Relaxed structures from a DFT study of atomic H adsorbed on bare β-Mo2N(001)

They can include metastable forms and reference structures, such as a clean host or a free molecule. Learned potentials proposed many of the starting structures, and made any amorphous part.

A slab (HMo64N32), relaxed in r2SCAN+rVV10 with the first 48 atoms held:
97
Lattice="12.0144 0 0 0 12.0144 0 0 0 23" pbc="T T F"
Mo 3.004 0 5
Mo 9.011 0 5
Mo 0 3.004 5
Mo 6.007 3.004 5
Mo 3.004 6.007 5
Mo 9.011 6.007 5
Mo 0 9.011 5
Mo 6.007 9.011 5
N 4.505 1.502 5.111
N 10.513 1.502 5.111
N 1.502 4.505 5.111
N 7.509 4.505 5.111
N 4.505 7.509 5.111
N 10.513 7.509 5.111
N 1.502 10.513 5.111
N 7.509 10.513 5.111
Mo 0 0 5.221
Mo 6.007 0 5.221
Mo 3.004 3.004 5.221
Mo 9.011 3.004 5.221
Mo 0 6.007 5.221
Mo 6.007 6.007 5.221
Mo 3.004 9.011 5.221
Mo 9.011 9.011 5.221
Mo 1.502 1.502 6.975
Mo 7.509 1.502 6.975
Mo 4.505 4.505 6.975
Mo 10.513 4.505 6.975
Mo 1.502 7.509 6.975
Mo 7.509 7.509 6.975
Mo 4.505 10.513 6.975
Mo 10.513 10.513 6.975
N 3.004 0 7.085
N 9.011 0 7.085
N 0 3.004 7.085
N 6.007 3.004 7.085
N 3.004 6.007 7.085
N 9.011 6.007 7.085
N 0 9.011 7.085
N 6.007 9.011 7.085
Mo 4.505 1.502 7.196
Mo 10.513 1.502 7.196
Mo 1.502 4.505 7.196
Mo 7.509 4.505 7.196
Mo 4.505 7.509 7.196
Mo 10.513 7.509 7.196
Mo 1.502 10.513 7.196
Mo 7.509 10.513 7.196
N 1.498 1.506 9.076
N 7.507 1.499 9.079
N 4.502 4.503 9.079
N 10.511 4.507 9.082
N 1.505 7.511 9.079
N 7.511 7.508 9.082
N 4.51 10.509 9.076
N 10.515 10.516 9.079
Mo 0.001 0.004 9.183
Mo 3 3.003 9.183
Mo 9.007 3.001 9.187
Mo 0.003 6.011 9.187
Mo 6.004 6.003 9.187
Mo 3.008 9.012 9.184
Mo 9.015 9.014 9.187
Mo 6.007 12.01 9.184
Mo 3.004 0 9.266
Mo 9.011 0 9.311
Mo 6.014 3.011 9.307
Mo 12.012 3.007 9.305
Mo 3.004 6.007 9.311
Mo 9.011 6.007 9.309
Mo 6.009 9.008 9.305
Mo 12.007 9.004 9.307
Mo 4.5 1.496 10.996
Mo 10.515 1.505 10.975
Mo 1.499 4.503 10.975
Mo 7.509 4.505 10.973
Mo 4.508 7.511 10.975
Mo 10.513 7.51 10.973
Mo 1.508 10.519 10.996
Mo 7.507 10.51 10.975
Mo 1.534 1.47 11.068
Mo 7.518 1.524 11.068
Mo 4.527 4.515 11.068
Mo 10.52 4.498 11.069
Mo 1.48 7.5 11.068
Mo 7.501 7.517 11.069
Mo 4.473 10.545 11.068
Mo 10.503 10.491 11.068
H 3.003 0 11.382
N 6.033 0.004 11.351
N 3.008 3.029 11.35
N 9.015 3.014 11.374
N 6.018 6.012 11.374
N 12.004 6.003 11.374
N 2.999 8.986 11.351
N 9.006 9.001 11.374
N 11.989 12.01 11.35

A slab (HMo64N32), relaxed in rev-vdW-DF2 with the first 48 atoms held:
97
Lattice="12.0456 0 0 0 12.0456 0 0 0 23.0598" pbc="T T F"
Mo 3.012 0 5.013
Mo 9.034 0 5.013
Mo 0 3.012 5.013
Mo 6.023 3.012 5.013
Mo 3.012 6.023 5.013
Mo 9.034 6.023 5.013
Mo 0 9.034 5.013
Mo 6.023 9.034 5.013
N 4.517 1.506 5.124
N 10.54 1.506 5.124
N 1.506 4.517 5.124
N 7.529 4.517 5.124
N 4.517 7.529 5.124
N 10.54 7.529 5.124
N 1.506 10.54 5.124
N 7.529 10.54 5.124
Mo 0 0 5.235
Mo 6.023 0 5.235
Mo 3.012 3.012 5.235
Mo 9.034 3.012 5.235
Mo 0 6.023 5.235
Mo 6.023 6.023 5.235
Mo 3.012 9.034 5.235
Mo 9.034 9.034 5.235
Mo 1.506 1.506 6.993
Mo 7.529 1.506 6.993
Mo 4.517 4.517 6.993
Mo 10.54 4.517 6.993
Mo 1.506 7.529 6.993
Mo 7.529 7.529 6.993
Mo 4.517 10.54 6.993
Mo 10.54 10.54 6.993
N 3.012 0 7.103
N 9.034 0 7.103
N 0 3.012 7.103
N 6.023 3.012 7.103
N 3.012 6.023 7.103
N 9.034 6.023 7.103
N 0 9.034 7.103
N 6.023 9.034 7.103
Mo 4.517 1.506 7.215
Mo 10.54 1.506 7.215
Mo 1.506 4.517 7.215
Mo 7.529 4.517 7.215
Mo 4.517 7.529 7.215
Mo 10.54 7.529 7.215
Mo 1.506 10.54 7.215
Mo 7.529 10.54 7.215
N 1.505 1.503 9.105
N 7.526 1.509 9.103
N 4.516 4.518 9.107
N 10.538 4.516 9.105
N 1.507 7.528 9.108
N 7.531 7.53 9.105
N 4.519 10.542 9.105
N 10.543 10.537 9.103
Mo 6.025 0.002 9.207
Mo 3.009 3.009 9.21
Mo 9.033 3.01 9.207
Mo 6.025 6.025 9.21
Mo 12.044 6.021 9.21
Mo 3.014 9.037 9.211
Mo 9.037 9.035 9.207
Mo -0.001 12.044 9.207
Mo 3.011 0 9.33
Mo 9.035 0 9.287
Mo 0.004 3.015 9.328
Mo 6.021 3.014 9.325
Mo 3.011 6.023 9.328
Mo 9.034 6.023 9.33
Mo 0.002 9.033 9.325
Mo 6.019 9.03 9.327
Mo 4.518 1.509 11.016
Mo 10.538 1.504 11.036
Mo 1.505 4.517 11.014
Mo 7.524 4.516 11.016
Mo 4.518 7.529 11.014
Mo 10.543 7.53 11.016
Mo 1.505 10.536 11.016
Mo 7.531 10.541 11.036
Mo 1.514 1.522 11.101
Mo 7.553 1.48 11.102
Mo 4.521 4.513 11.102
Mo 10.556 4.526 11.101
Mo 1.502 7.532 11.102
Mo 7.512 7.52 11.101
Mo 4.509 10.524 11.101
Mo 10.515 10.564 11.102
N 0.022 0.003 11.372
H 9.034 -0.001 11.402
N 3.014 3.019 11.392
N 9.037 3.034 11.372
N 0.009 6.026 11.392
N 6.014 6.019 11.392
N 3.009 9.026 11.392
N 9.03 9.011 11.372
N 6.001 12.043 11.372

A slab (HMo64N32), relaxed in vdW-DF2 with the first 48 atoms held:
97
Lattice="12.3616 0 0 0 12.3616 0 0 0 23.6647" pbc="T T F"
Mo 3.091 0 5.145
Mo 9.271 0 5.145
Mo 0 3.091 5.145
Mo 6.181 3.091 5.145
Mo 3.091 6.181 5.145
Mo 9.271 6.181 5.145
Mo 0 9.271 5.145
Mo 6.181 9.271 5.145
N 4.635 1.545 5.259
N 10.817 1.545 5.259
N 1.545 4.635 5.259
N 7.726 4.635 5.259
N 4.635 7.726 5.259
N 10.817 7.726 5.259
N 1.545 10.817 5.259
N 7.726 10.817 5.259
Mo 0 0 5.372
Mo 6.181 0 5.372
Mo 3.091 3.091 5.372
Mo 9.271 3.091 5.372
Mo 0 6.181 5.372
Mo 6.181 6.181 5.372
Mo 3.091 9.271 5.372
Mo 9.271 9.271 5.372
Mo 1.545 1.545 7.177
Mo 7.726 1.545 7.177
Mo 4.635 4.635 7.177
Mo 10.817 4.635 7.177
Mo 1.545 7.726 7.177
Mo 7.726 7.726 7.177
Mo 4.635 10.817 7.177
Mo 10.817 10.817 7.177
N 3.091 0 7.29
N 9.271 0 7.29
N 0 3.091 7.29
N 6.181 3.091 7.29
N 3.091 6.181 7.29
N 9.271 6.181 7.29
N 0 9.271 7.29
N 6.181 9.271 7.29
Mo 4.635 1.545 7.404
Mo 10.817 1.545 7.404
Mo 1.545 4.635 7.404
Mo 7.726 4.635 7.404
Mo 4.635 7.726 7.404
Mo 10.817 7.726 7.404
Mo 1.545 10.817 7.404
Mo 7.726 10.817 7.404
N 1.543 1.541 9.358
N 7.722 1.551 9.352
N 4.634 4.638 9.362
N 10.813 4.634 9.358
N 1.547 7.725 9.363
N 7.73 7.728 9.358
N 4.638 10.82 9.358
N 10.822 10.811 9.352
Mo 6.183 0.003 9.455
Mo 3.087 3.086 9.462
Mo 9.269 3.089 9.455
Mo 6.185 6.184 9.462
Mo 12.358 6.178 9.462
Mo 3.094 9.276 9.463
Mo 9.275 9.273 9.455
Mo 12.36 12.359 9.455
Mo 3.09 0 9.621
Mo 9.272 0.001 9.563
Mo 0.007 3.097 9.616
Mo 6.178 3.094 9.614
Mo 3.09 6.181 9.619
Mo 9.271 6.181 9.621
Mo 0.003 9.269 9.614
Mo 6.173 9.264 9.615
Mo 4.642 1.548 11.325
Mo 10.821 1.55 11.342
Mo 1.545 4.636 11.322
Mo 7.722 4.629 11.325
Mo 4.636 7.726 11.322
Mo 10.819 7.732 11.325
Mo 1.539 10.813 11.325
Mo 7.722 10.811 11.341
Mo 7.753 1.518 11.405
Mo 1.557 1.57 11.409
Mo 4.642 4.628 11.412
Mo 10.842 4.648 11.409
Mo 1.538 7.733 11.412
Mo 7.7 7.714 11.409
Mo 4.624 10.792 11.409
Mo 10.79 10.842 11.405
N 0.027 0.005 11.673
H 9.271 -0.001 11.691
N 3.096 3.101 11.702
N 9.277 3.118 11.673
N 0.011 6.186 11.702
N 6.17 6.175 11.702
N 9.265 9.243 11.672
N 3.086 9.261 11.702
N 6.154 12.356 11.673

A slab (HMo64N32), relaxed in RPBE with the first 48 atoms held:
97
Lattice="12.137 0 0 0 12.137 0 0 0 23.2346" pbc="T T F"
Mo 3.035 0 5.051
Mo 9.103 0 5.051
Mo 0 3.035 5.051
Mo 6.068 3.035 5.051
Mo 3.035 6.068 5.051
Mo 9.103 6.068 5.051
Mo 0 9.103 5.051
Mo 6.068 9.103 5.051
N 4.551 1.517 5.163
N 10.62 1.517 5.163
N 1.517 4.551 5.163
N 7.586 4.551 5.163
N 4.551 7.586 5.163
N 10.62 7.586 5.163
N 1.517 10.62 5.163
N 7.586 10.62 5.163
Mo 0 0 5.274
Mo 6.068 0 5.274
Mo 3.035 3.035 5.274
Mo 9.103 3.035 5.274
Mo 0 6.068 5.274
Mo 6.068 6.068 5.274
Mo 3.035 9.103 5.274
Mo 9.103 9.103 5.274
Mo 1.517 1.517 7.046
Mo 7.586 1.517 7.046
Mo 4.551 4.551 7.046
Mo 10.62 4.551 7.046
Mo 1.517 7.586 7.046
Mo 7.586 7.586 7.046
Mo 4.551 10.62 7.046
Mo 10.62 10.62 7.046
N 3.035 0 7.157
N 9.103 0 7.157
N 0 3.035 7.157
N 6.068 3.035 7.157
N 3.035 6.068 7.157
N 9.103 6.068 7.157
N 0 9.103 7.157
N 6.068 9.103 7.157
Mo 4.551 1.517 7.269
Mo 10.62 1.517 7.269
Mo 1.517 4.551 7.269
Mo 7.586 4.551 7.269
Mo 4.551 7.586 7.269
Mo 10.62 7.586 7.269
Mo 1.517 10.62 7.269
Mo 7.586 10.62 7.269
N 1.516 1.514 9.179
N 7.583 1.521 9.178
N 4.55 4.553 9.181
N 10.618 4.551 9.179
N 1.519 7.585 9.182
N 7.588 7.587 9.179
N 4.553 10.622 9.179
N 10.623 10.616 9.178
Mo 6.069 0.004 9.296
Mo 3.032 3.032 9.297
Mo 9.1 3.034 9.296
Mo 6.071 6.071 9.297
Mo 12.135 6.066 9.297
Mo 3.037 9.105 9.297
Mo 9.107 9.102 9.296
Mo 0 12.134 9.296
Mo 3.034 0 9.406
Mo 9.103 0.001 9.359
Mo 0.006 3.04 9.403
Mo 6.066 3.037 9.4
Mo 3.034 6.069 9.403
Mo 9.102 6.068 9.406
Mo 0.002 9.101 9.4
Mo 6.063 9.097 9.402
Mo 4.554 1.52 11.099
Mo 10.616 1.514 11.119
Mo 7.582 4.549 11.099
Mo 1.517 4.551 11.095
Mo 4.552 7.586 11.096
Mo 10.623 7.588 11.099
Mo 1.515 10.616 11.099
Mo 7.589 10.623 11.119
Mo 1.525 1.535 11.18
Mo 7.615 1.487 11.181
Mo 4.556 4.545 11.181
Mo 10.638 4.56 11.18
Mo 1.512 7.591 11.181
Mo 7.567 7.577 11.18
Mo 4.544 10.602 11.18
Mo 10.59 10.649 11.181
N 0.024 0.004 11.482
H 9.103 -0.001 11.469
N 3.038 3.042 11.5
N 9.107 3.059 11.482
N 0.009 6.072 11.5
N 6.059 6.064 11.5
N 3.031 9.094 11.5
N 9.098 9.078 11.482
N 6.045 12.133 11.482
